Relaxed structures from a DFT study of W on Hf's site in a stack of orthorhombic Hf0.5Zr0.5O2 between W(001) electrodes

They can include metastable forms and reference structures, such as a clean host or a free molecule. Learned potentials proposed many of the starting structures, and made any amorphous part.

A periodic cell (Hf29O120W79Zr30), relaxed in r2SCAN:
258
Lattice="11.3919 0 0 0.3881 11.6729 0 0.2704 -0.4301 26.0584" pbc="T T T"
W 10.21 6.937 0.031
W 10.87 2.411 0.085
W 3.951 3.317 0.116
W 8.277 4.221 0.062
W 9.477 11.45 0.061
W 8.677 2.017 1.435
W 10.544 4.706 1.434
W 9.804 9.169 1.436
W 2.799 10.05 1.436
W 7.242 10.97 1.439
W 11.268 0.205 1.457
W 1.708 2.917 1.476
W 6.142 3.804 1.496
W 3.591 5.554 1.524
W 7.98 6.509 1.458
W 0.99 7.412 1.464
W 5.426 8.33 1.501
W 4.236 1.13 1.554
W 2.073 0.665 3.106
W 6.48 1.566 3.071
W 10.896 2.469 3.104
W 8.328 4.261 3.117
W 1.34 5.135 3.076
W 5.779 6.062 3.077
W 10.172 6.943 3.088
W 3.202 7.827 3.066
W 7.614 8.736 3.087
W 0.624 9.626 3.096
W 5.018 10.532 3.057
W 9.455 11.416 3.088
W 3.919 3.369 3.166
W 11.278 0.218 4.601
W 4.281 1.127 4.624
W 8.685 2.011 4.59
W 1.731 2.914 4.625
W 10.515 4.705 4.609
W 7.964 6.512 4.645
W 0.982 7.384 4.62
W 5.408 8.303 4.625
W 9.823 9.17 4.639
W 2.824 10.089 4.585
W 7.243 10.986 4.553
W 6.125 3.835 4.676
W 3.554 5.609 4.663
W 6.509 1.582 6.212
W 10.883 2.464 6.209
W 1.303 5.08 6.225
W 5.759 6.103 6.191
W 10.178 6.912 6.245
W 3.154 7.854 6.191
W 0.67 9.659 6.226
W 5.017 10.531 6.179
W 9.446 11.402 6.181
W 2.077 0.65 6.284
W 3.937 3.408 6.327
W 8.286 4.245 6.27
W 7.648 8.786 6.264
W 7.213 11.043 7.506
W 4.315 1.135 7.626
W 11.114 0.178 7.684
W 8.897 1.989 7.683
W 1.706 2.886 7.676
W 10.381 4.709 7.746
W 0.939 7.354 7.698
W 5.383 8.269 7.728
W 2.896 10.044 7.685
W 3.46 5.699 7.83
W 7.917 6.543 7.817
W 6.119 4.026 7.947
W 10.132 9.103 7.875
O 4.352 7.113 9.129
O 9.84 1.012 9.335
O 1.96 6.182 9.285
O 7.288 11.118 9.417
W 6.063 6.141 9.523
O 4.367 0.869 9.618
O 0.847 2.468 9.617
O 6.211 3.124 9.595
O 10.932 4.81 9.727
O 9.628 9.678 9.741
O 3.047 10.32 9.663
Hf 2.307 0.721 9.776
Hf 7.645 9.121 9.832
Hf 6.296 1.236 10.299
Hf 1.705 4.293 10.303
Hf 9.082 6.094 10.311
Hf 10.22 2.842 10.356
Hf 4.289 8.879 10.396
Hf 10.956 11.091 10.523
Hf 0.961 7.496 10.576
O 7.215 5.795 11.191
O 6.106 9.249 11.296
O 1.054 -0.117 11.38
O 7.94 2.191 11.416
O 3.394 4.478 11.4
O 11.753 9.252 11.412
O 2.558 1.995 11.468
O 9.315 4.4 11.534
O 10.599 6.9 11.463
O 4.916 6.973 11.511
O 2.661 8.128 11.575
O 8.367 8.086 11.595
O 7.414 11.434 11.709
O 10.376 1.3 11.823
O 0.394 3.516 11.89
O 1.403 5.894 11.873
O 5.189 1.338 12.091
O 3.938 10.396 12.057
O 9.852 10.608 12.247
O 5.697 4.098 12.524
Zr 6.534 7.564 12.623
Zr 0.924 1.621 12.71
Zr 4.07 2.921 12.694
Zr 7.599 3.907 12.72
Zr 3.39 6.185 12.65
Zr 2.062 9.928 12.7
Zr 8.486 0.648 12.796
Zr 10.081 8.654 12.759
Zr 5.746 11.011 12.801
Zr 11.009 5.188 12.866
O 5.928 9.19 13.922
O 1.044 -0.099 13.961
O 2.583 2.058 14.024
O 7.896 2.293 14.048
O 9.463 4.43 14.04
O 3.4 4.583 14.025
O 5.048 6.699 14.012
O 10.414 6.923 13.983
O 0.532 9.065 13.985
O 7.465 11.412 14.16
O 7.795 7.537 14.33
O 2.577 7.257 14.38
O 11.534 2.617 14.483
O 4.626 0.183 14.622
O 9.753 0.58 14.577
O 7.093 4.937 14.602
O 0.782 5.215 14.583
O 9.498 9.517 14.608
O 3.182 9.852 14.574
O 5.155 2.829 14.757
Hf 11.191 10.653 15.248
Hf 2.719 0.185 15.313
Hf 9.661 2.559 15.308
Hf 1.884 3.615 15.313
Hf 5.165 4.84 15.257
Hf 8.755 5.998 15.292
Hf 0.717 7.252 15.279
Hf 4.265 8.266 15.261
Hf 7.566 9.565 15.285
Hf 6.3 1.315 15.382
O 10.323 6.721 16.473
O 5.801 9.038 16.503
O 1.315 11.378 16.539
O 2.483 1.876 16.556
O 7.858 2.064 16.592
O 9.388 4.239 16.564
O 3.374 4.399 16.568
O 4.915 6.55 16.577
O 11.84 8.899 16.61
O 7.32 11.193 16.608
O 3.134 8.305 17.025
O 8.239 8.578 16.991
O 10.062 10.659 16.982
O 10.314 1.638 17.054
O 0.728 3.625 17.06
O 5.826 3.992 17.14
O 7.66 5.999 17.109
O 1.36 6.303 17.06
O 3.731 10.954 17.105
O 5.215 1.306 17.16
Zr 8.625 0.49 17.825
Zr 11.006 5.167 17.752
Zr 6.53 7.524 17.841
Zr 10.086 8.663 17.803
Zr 0.802 1.562 17.855
Zr 4.113 2.865 17.869
Zr 7.704 3.954 17.867
Zr 3.225 6.3 17.854
Zr 2.053 9.836 17.888
Zr 5.619 10.966 17.854
O 10.42 6.946 18.958
O 7.053 -0.188 19.101
O 1.151 -0.083 19.122
O 2.582 2.142 19.113
O 9.536 4.434 19.127
O 3.525 4.631 19.111
O 5.949 9.301 19.105
O 7.982 2.291 19.179
O 5.083 6.826 19.229
O 0.568 9.134 19.346
O 9.459 9.758 19.428
O 9.796 0.584 19.509
O 0.852 5.234 19.539
O 4.673 0.281 19.639
O 11.525 2.578 19.59
O 2.658 7.286 19.641
O 7.841 7.652 19.553
O 3.347 9.826 19.614
O 5.268 2.889 19.71
O 7.08 4.943 19.681
Hf 0.683 7.191 20.216
Hf 7.61 9.661 20.245
Hf 1.802 3.62 20.348
Hf 8.847 6.073 20.306
Hf 2.818 0.063 20.431
Hf 6.44 1.324 20.418
Hf 9.649 2.553 20.408
Hf 5.147 4.981 20.361
Hf 11.136 10.736 20.549
Hf 4.357 8.334 20.583
O 10.42 6.691 21.424
O 2.536 1.823 21.645
O 7.559 11.181 21.598
O 9.467 4.315 21.732
O 3.28 4.439 21.655
O 6.176 8.926 21.711
O 1.471 11.205 21.694
O 7.941 2.208 21.779
O 10.297 1.041 21.88
O 4.863 6.516 21.864
O 10.412 9.566 21.927
O 0.582 3.435 22.039
O 5.785 3.912 22.038
O 7.696 6.271 22.023
O 1.326 6.457 21.996
O 5.279 1.201 22.12
O 4.103 10.823 22.11
O 3.134 8.292 22.263
Zr 4.161 2.785 22.552
Zr 7.607 4.31 22.721
Zr 0.779 1.357 22.751
Zr 11.187 5.318 22.774
Zr 3.068 6.3 23.019
Zr 6.03 10.971 22.971
Zr 6.427 7.423 23.325
Zr 8.885 1.236 23.505
Zr 2.858 9.905 23.593
Zr 10.205 8.942 23.914
O 6.956 0.65 24.04
O 1.526 5.061 24.003
O 8.047 8.486 23.974
O 0.932 9.243 24.024
O 1.934 0.315 24.104
O 6.596 5.445 24.137
O 10.378 6.649 24.103
O 5.19 9.398 24.117
O 9.773 11.013 24.11
O 10.854 1.906 24.214
O 8.485 3.263 24.22
O 3.836 3.305 24.347
W 6.46 0.809 25.923
W 1.759 5.041 25.91
W 5.155 10.233 25.923
W 2.454 0.112 26.03
W 5.993 5.845 25.957
W 3.63 7.127 25.982
W 7.821 8.276 26.03
W 0.924 9.215 26.041

A periodic cell (Hf29O120W79Zr30), relaxed in r2SCAN:
258
Lattice="11.3919 0 0 0.3881 11.6729 0 0.2704 -0.4301 26.0584" pbc="T T T"
W 8.28 4.208 0.05
W 10.206 6.9 0.028
W 10.851 2.385 0.078
W 3.971 3.274 0.074
W 9.469 11.422 0.057
W 8.665 1.985 1.426
W 10.536 4.68 1.431
W 9.79 9.14 1.435
W 2.784 10.023 1.43
W 7.228 10.943 1.432
W 11.253 0.174 1.453
W 1.698 2.889 1.453
W 6.138 3.777 1.465
W 3.58 5.528 1.505
W 7.968 6.486 1.456
W 0.979 7.389 1.465
W 5.413 8.304 1.493
W 4.219 1.088 1.552
W 2.058 0.635 3.092
W 6.469 1.526 3.054
W 10.886 2.44 3.09
W 3.904 3.339 3.12
W 8.323 4.233 3.099
W 1.33 5.111 3.061
W 5.771 6.034 3.066
W 10.157 6.92 3.09
W 3.191 7.801 3.059
W 7.6 8.71 3.095
W 0.608 9.597 3.098
W 5.006 10.498 3.056
W 9.438 11.382 3.086
W 11.261 0.188 4.596
W 4.269 1.088 4.608
W 8.677 1.975 4.577
W 1.712 2.882 4.596
W 6.111 3.785 4.612
W 10.506 4.688 4.608
W 3.539 5.581 4.639
W 7.947 6.481 4.649
W 0.964 7.36 4.617
W 5.396 8.27 4.623
W 9.8 9.138 4.645
W 2.809 10.065 4.579
W 7.227 10.953 4.561
W 6.504 1.548 6.199
W 10.888 2.448 6.196
W 3.908 3.368 6.242
W 8.284 4.215 6.225
W 1.291 5.069 6.207
W 5.737 6.013 6.192
W 3.149 7.838 6.181
W 0.645 9.626 6.232
W 5.003 10.507 6.181
W 9.427 11.365 6.192
W 2.06 0.626 6.259
W 10.152 6.902 6.282
W 7.623 8.739 6.289
W 7.178 10.999 7.544
W 4.323 1.175 7.603
W 1.696 2.893 7.637
W 11.132 0.154 7.659
W 8.88 1.989 7.693
W 6.124 3.816 7.721
W 10.328 4.663 7.733
W 0.951 7.34 7.67
W 5.371 8.236 7.707
W 2.885 10.06 7.677
W 3.446 5.671 7.825
W 7.787 6.45 7.859
W 10.075 9.189 7.867
O 4.335 7.128 9.138
O 9.935 0.985 9.289
W 5.791 5.763 9.336
O 1.936 6.215 9.258
O 6.982 -0.116 9.414
O 4.361 1.156 9.592
O 0.985 2.489 9.616
O 3.129 10.37 9.646
O 10.935 4.814 9.715
Hf 2.357 0.73 9.82
O 6.154 3.812 9.842
O 9.668 9.723 9.792
Hf 6.298 1.751 10.105
Hf 7.66 9.643 10.159
Hf 10.332 2.802 10.275
Hf 1.73 4.364 10.286
Hf 9.063 5.881 10.362
Hf 4.247 8.849 10.37
Hf 0.917 7.488 10.578
Hf 11.007 11.119 10.565
O 5.969 9.206 11.323
O 1.077 -0.127 11.38
O 3.382 4.404 11.418
O 10.494 6.901 11.402
O 11.793 9.231 11.426
O 7.816 2.131 11.467
O 9.351 4.175 11.488
O 5.059 6.764 11.45
O 2.614 1.876 11.563
O 2.7 8.081 11.554
O 7.545 11.083 11.735
O 10.38 1.333 11.782
O 1.39 5.905 11.85
O 8.31 8.472 11.848
O 0.475 3.52 11.875
O 5.317 1.347 12.034
O 7.715 5.925 11.977
O 3.904 10.43 12.073
O 10.045 10.682 12.341
O 5.679 4.136 12.637
Zr 3.458 6.141 12.626
Zr 0.927 1.618 12.732
Zr 6.58 7.519 12.653
Zr 2.075 9.91 12.74
Zr 8.458 0.613 12.797
Zr 4.105 2.853 12.754
Zr 7.608 3.939 12.784
Zr 10.086 8.67 12.782
Zr 5.75 11.008 12.755
Zr 11.021 5.14 12.894
O 1.057 -0.101 13.967
O 9.461 4.433 14.036
O 3.387 4.575 14.029
O 5.048 6.698 14.004
O 10.44 6.925 13.959
O 0.552 9.075 14.03
O 5.913 9.222 13.952
O 7.055 -0.225 14.15
O 2.572 2.065 14.064
O 7.914 2.274 14.078
O 2.59 7.261 14.348
O 11.524 2.644 14.466
O 7.723 7.536 14.5
O 4.615 0.208 14.575
O 9.757 0.589 14.574
O 0.783 5.216 14.582
O 9.489 9.519 14.632
O 3.183 9.853 14.602
O 7.112 4.86 14.748
O 5.125 2.809 14.791
Hf 2.732 0.186 15.32
Hf 9.653 2.556 15.31
Hf 1.888 3.619 15.327
Hf 5.164 4.83 15.261
Hf 8.749 6 15.312
Hf 0.736 7.262 15.272
Hf 4.282 8.268 15.254
Hf 7.551 9.559 15.286
Hf 11.186 10.661 15.252
Hf 6.307 1.311 15.388
O 10.327 6.733 16.466
O 5.789 9.054 16.528
O 1.315 11.379 16.543
O 2.484 1.876 16.573
O 7.854 2.074 16.609
O 9.407 4.237 16.571
O 3.379 4.401 16.573
O 4.931 6.55 16.57
O 11.847 8.896 16.624
O 7.32 11.206 16.601
O 3.137 8.294 17.023
O 8.224 8.615 17.041
O 10.071 10.662 16.998
O 10.313 1.632 17.054
O 0.731 3.619 17.073
O 1.365 6.294 17.056
O 3.731 10.956 17.118
O 5.209 1.293 17.168
O 5.812 3.994 17.181
O 7.698 6.001 17.175
Zr 11.005 5.169 17.747
Zr 8.62 0.491 17.823
Zr 3.235 6.292 17.847
Zr 6.535 7.527 17.843
Zr 10.088 8.663 17.803
Zr 0.799 1.554 17.857
Zr 4.11 2.854 17.872
Zr 7.705 3.954 17.866
Zr 2.054 9.826 17.88
Zr 5.624 10.954 17.857
O 10.414 6.937 18.959
O 7.054 -0.205 19.101
O 1.134 -0.097 19.13
O 2.583 2.116 19.128
O 9.54 4.419 19.131
O 3.51 4.617 19.115
O 5.936 9.288 19.122
O 7.974 2.282 19.184
O 5.084 6.806 19.224
O 0.57 9.122 19.345
O 9.793 0.579 19.508
O 0.844 5.223 19.545
O 9.468 9.744 19.452
O 11.527 2.562 19.601
O 2.661 7.273 19.642
O 7.829 7.644 19.58
O 3.339 9.817 19.621
O 4.677 0.263 19.654
O 5.254 2.873 19.727
O 7.086 4.916 19.718
Hf 0.682 7.18 20.212
Hf 7.609 9.651 20.247
Hf 1.802 3.609 20.346
Hf 8.845 6.063 20.302
Hf 2.813 0.057 20.426
Hf 6.435 1.311 20.419
Hf 9.644 2.549 20.403
Hf 5.143 4.961 20.359
Hf 11.143 10.733 20.529
Hf 4.356 8.319 20.571
O 10.417 6.689 21.427
O 7.562 11.169 21.604
O 2.537 1.812 21.657
O 9.47 4.306 21.734
O 3.278 4.426 21.66
O 6.175 8.92 21.721
O 1.472 11.194 21.697
O 7.939 2.198 21.781
O 10.293 1.026 21.878
O 4.866 6.502 21.861
O 10.434 9.556 21.93
O 0.582 3.426 22.044
O 5.776 3.9 22.047
O 7.707 6.265 22.037
O 1.325 6.447 21.994
O 5.283 1.192 22.131
O 4.098 10.82 22.117
O 3.138 8.277 22.265
Zr 4.159 2.772 22.564
Zr 0.773 1.345 22.745
Zr 7.603 4.298 22.71
Zr 11.183 5.306 22.766
Zr 3.067 6.277 23.007
Zr 6.025 10.958 22.969
Zr 6.429 7.407 23.314
Zr 8.878 1.219 23.497
Zr 2.858 9.892 23.583
Zr 10.205 8.922 23.872
O 6.956 0.629 24.042
O 1.513 5.055 24
O 8.046 8.471 23.979
O 0.931 9.213 24.027
O 1.917 0.295 24.107
O 6.585 5.428 24.132
O 10.375 6.643 24.107
O 5.178 9.385 24.118
O 9.763 10.986 24.111
O 10.842 1.886 24.209
O 8.481 3.249 24.21
O 3.809 3.357 24.344
W 6.427 0.814 25.91
W 1.729 5.02 25.908
W 5.981 5.823 25.95
W 5.146 10.213 25.922
W 2.434 0.094 26.027
W 3.619 7.106 25.981
W 7.808 8.262 26.036
W 0.91 9.197 26.041

A periodic cell (Hf29O120W79Zr30), relaxed in r2SCAN:
258
Lattice="11.3919 0 0 0.3881 11.6729 0 0.2704 -0.4301 26.0584" pbc="T T T"
W 8.289 4.187 0.048
W 10.216 6.887 0.028
W 10.866 2.365 0.078
W 3.962 3.256 0.085
W 9.479 11.406 0.051
W 8.678 1.965 1.42
W 10.548 4.661 1.437
W 9.804 9.12 1.428
W 2.796 10 1.431
W 7.239 10.918 1.424
W 11.267 0.154 1.45
W 4.231 1.067 1.548
W 1.709 2.869 1.463
W 6.148 3.757 1.465
W 3.592 5.505 1.511
W 7.982 6.463 1.461
W 0.992 7.367 1.464
W 5.428 8.28 1.495
W 6.479 1.504 3.047
W 2.069 0.608 3.095
W 10.898 2.421 3.09
W 3.916 3.314 3.126
W 8.336 4.213 3.095
W 1.338 5.09 3.063
W 5.785 6.006 3.072
W 10.169 6.899 3.088
W 3.206 7.772 3.065
W 7.612 8.681 3.096
W 0.622 9.576 3.1
W 5.014 10.471 3.052
W 9.454 11.362 3.08
W 7.236 10.928 4.535
W 11.28 0.164 4.6
W 4.279 1.06 4.607
W 8.693 1.954 4.564
W 1.723 2.856 4.602
W 6.126 3.757 4.615
W 10.518 4.671 4.624
W 3.561 5.55 4.648
W 0.984 7.34 4.612
W 5.409 8.234 4.633
W 9.816 9.122 4.631
W 2.819 10.031 4.585
W 7.961 6.451 4.663
W 6.518 1.518 6.18
W 10.898 2.433 6.19
W 3.915 3.333 6.249
W 8.301 4.182 6.22
W 1.306 5.046 6.2
W 5.756 5.97 6.208
W 3.166 7.796 6.193
W 0.672 9.605 6.247
W 5 10.465 6.172
W 9.451 11.35 6.177
W 2.073 0.601 6.278
W 10.177 6.911 6.267
W 7.628 8.7 6.295
W 7.18 10.973 7.474
W 4.331 1.148 7.611
W 11.129 0.162 7.678
W 8.892 1.977 7.671
W 1.691 2.859 7.661
W 6.15 3.752 7.728
W 0.995 7.266 7.663
W 5.372 8.154 7.744
W 2.917 10.005 7.702
W 10.289 4.76 7.825
W 3.461 5.612 7.842
W 10.048 9.201 7.818
W 7.881 6.387 7.93
O 4.389 7.031 9.183
O 9.866 1.003 9.308
W 5.83 5.618 9.35
O 1.971 6.146 9.287
O 7.216 11.27 9.363
O 4.395 1.06 9.612
O 0.915 2.394 9.583
O 11.068 4.661 9.658
O 9.624 9.759 9.704
O 3.116 10.328 9.662
Hf 2.354 0.718 9.804
O 6.122 3.661 9.822
Hf 7.63 9.285 9.846
Hf 6.353 1.49 10.22
Hf 10.165 2.866 10.335
Hf 1.737 4.241 10.336
Hf 4.311 8.832 10.397
Hf 10.97 11.122 10.53
Hf 8.814 6.264 10.602
Hf 0.961 7.47 10.556
O 6.093 9.321 11.285
O 1.078 -0.103 11.378
O 7.97 2.297 11.411
O 3.442 4.509 11.416
O 10.579 6.903 11.424
O 11.753 9.254 11.384
O 2.556 2.049 11.471
O 9.336 4.446 11.478
O 7.034 -0.121 11.618
O 4.934 7.022 11.572
O 2.65 8.127 11.562
O 8.363 8.202 11.568
O 10.375 1.306 11.799
O 0.378 3.509 11.889
O 1.398 5.881 11.869
O 7.438 5.929 12.033
O 5.248 1.461 12.07
O 3.933 10.443 12.069
O 9.84 10.636 12.23
Zr 0.913 1.639 12.716
Zr 4.066 2.952 12.742
Zr 3.401 6.21 12.671
Zr 6.502 7.638 12.707
Zr 2.078 9.936 12.7
Zr 5.764 11.089 12.742
Zr 8.48 0.695 12.773
Zr 7.599 3.98 12.799
O 5.659 4.196 12.755
Zr 10.995 5.198 12.847
Zr 10.118 8.697 12.753
O 5.905 9.286 13.947
O 1.039 -0.086 13.955
O 2.562 2.081 14.024
O 9.446 4.437 14.024
O 3.348 4.614 14.048
O 10.382 6.942 13.96
O 0.522 9.085 13.971
O 7.878 2.29 14.069
O 5.038 6.737 14.061
O 7.46 11.433 14.109
O 2.561 7.289 14.377
O 11.522 2.634 14.485
O 7.733 7.584 14.458
O 4.613 0.229 14.573
O 9.751 0.599 14.563
O 0.743 5.233 14.589
O 9.493 9.541 14.593
O 3.163 9.871 14.584
O 5.093 2.827 14.839
O 7.122 4.878 14.799
Hf 11.184 10.678 15.248
Hf 2.72 0.207 15.303
Hf 9.647 2.577 15.311
Hf 1.868 3.641 15.322
Hf 5.16 4.847 15.262
Hf 8.748 6.023 15.31
Hf 0.702 7.265 15.274
Hf 4.256 8.301 15.289
Hf 7.562 9.595 15.29
Hf 6.294 1.326 15.376
O 0.92 -0.269 16.536
O 10.316 6.759 16.474
O 5.792 9.07 16.519
O 2.479 1.895 16.551
O 7.848 2.096 16.597
O 9.413 4.262 16.564
O 3.364 4.424 16.579
O 4.921 6.567 16.596
O 11.839 8.923 16.597
O 7.311 11.234 16.586
O 3.13 8.315 17.041
O 8.225 8.636 17.033
O 10.056 10.679 16.981
O 10.306 1.655 17.051
O 0.73 3.639 17.079
O 1.354 6.321 17.055
O 3.728 10.97 17.096
O 5.214 1.31 17.172
O 5.804 4.024 17.2
O 7.704 6.03 17.18
Zr 8.614 0.515 17.818
Zr 11.002 5.187 17.752
Zr 6.526 7.541 17.847
Zr 10.087 8.68 17.804
Zr 0.799 1.575 17.851
Zr 4.108 2.874 17.86
Zr 7.702 3.977 17.858
Zr 3.226 6.301 17.859
Zr 2.043 9.853 17.877
Zr 5.616 10.974 17.853
O 10.413 6.955 18.962
O 7.052 -0.191 19.092
O 1.135 -0.078 19.123
O 2.578 2.138 19.11
O 9.537 4.433 19.128
O 3.509 4.631 19.12
O 5.934 9.304 19.114
O 7.97 2.299 19.175
O 5.081 6.823 19.236
O 0.567 9.138 19.33
O 9.466 9.759 19.447
O 9.789 0.591 19.5
O 0.843 5.24 19.546
O 4.673 0.273 19.647
O 11.524 2.577 19.595
O 7.828 7.657 19.578
O 3.337 9.827 19.607
O 5.244 2.882 19.737
O 7.084 4.928 19.711
O 2.655 7.283 19.654
Hf 0.676 7.197 20.22
Hf 7.606 9.661 20.24
Hf 1.801 3.621 20.341
Hf 8.84 6.074 20.303
Hf 2.813 0.06 20.424
Hf 6.434 1.322 20.414
Hf 9.641 2.558 20.398
Hf 5.145 4.973 20.361
Hf 11.137 10.745 20.533
Hf 4.349 8.333 20.577
O 10.413 6.69 21.429
O 2.536 1.816 21.641
O 7.566 11.176 21.598
O 9.47 4.307 21.73
O 3.275 4.435 21.662
O 6.18 8.926 21.717
O 1.476 11.195 21.693
O 7.94 2.199 21.774
O 10.296 1.023 21.87
O 4.865 6.51 21.868
O 10.445 9.551 21.923
O 0.582 3.426 22.041
O 5.779 3.909 22.049
O 7.701 6.265 22.033
O 1.319 6.455 22
O 5.282 1.188 22.126
O 4.101 10.811 22.104
O 3.132 8.281 22.263
Zr 4.161 2.772 22.545
Zr 0.777 1.348 22.743
Zr 7.608 4.299 22.712
Zr 11.184 5.304 22.764
Zr 3.065 6.284 23.007
Zr 6.028 10.951 22.962
Zr 6.425 7.409 23.32
Zr 8.88 1.21 23.493
Zr 2.852 9.896 23.58
Zr 10.21 8.913 23.876
O 6.959 0.619 24.037
O 1.519 5.047 24
O 8.053 8.461 23.975
O 0.935 9.204 24.021
O 1.925 0.297 24.102
O 6.599 5.431 24.135
O 10.374 6.63 24.108
O 5.184 9.372 24.108
O 9.771 10.979 24.103
O 10.846 1.876 24.208
O 8.487 3.24 24.207
O 3.805 3.288 24.341
W 6.447 0.781 25.915
W 1.746 5.001 25.905
W 5.149 10.189 25.917
W 2.446 0.072 26.023
W 5.993 5.804 25.956
W 3.629 7.084 25.985
W 7.826 8.242 26.035
W 0.924 9.179 26.038
